Relaxed structures from a DFT study of gaseous PbI4; name: lead tetraiodide

They can include metastable forms and fragments. An ion may have rearranged or come apart. Learned potentials proposed many of the starting structures.

The neutral form of PbI4 (4 I and 1 Pb atoms, singlet), relaxed in ωB97X-D3(BJ):
5
pbc="F F F"
Pb 0.001 -0.001 0
I 1.947 -1.456 -1.128
I 0.789 2.551 0.219
I -0.537 -0.987 2.433
I -2.2 -0.107 -1.525

The cation of PbI4 (4 I and 1 Pb atoms, charge +1, doublet), relaxed in ωB97X-D3(BJ):
5
pbc="F F F"
Pb 0.189 -0.311 0.172
I 2.051 -1.524 -1.235
I 0.233 2.421 -0.183
I -0.496 -0.998 2.618
I -1.976 0.413 -1.371

The anion of PbI4 (4 I and 1 Pb atoms, charge -1, doublet), relaxed in ωB97X-D3(BJ):
5
pbc="F F F"
Pb 0.004 -0.007 0.002
I 2.146 -1.487 -1.141
I 0.778 2.706 0.333
I -0.682 -1.107 2.535
I -2.246 -0.105 -1.729
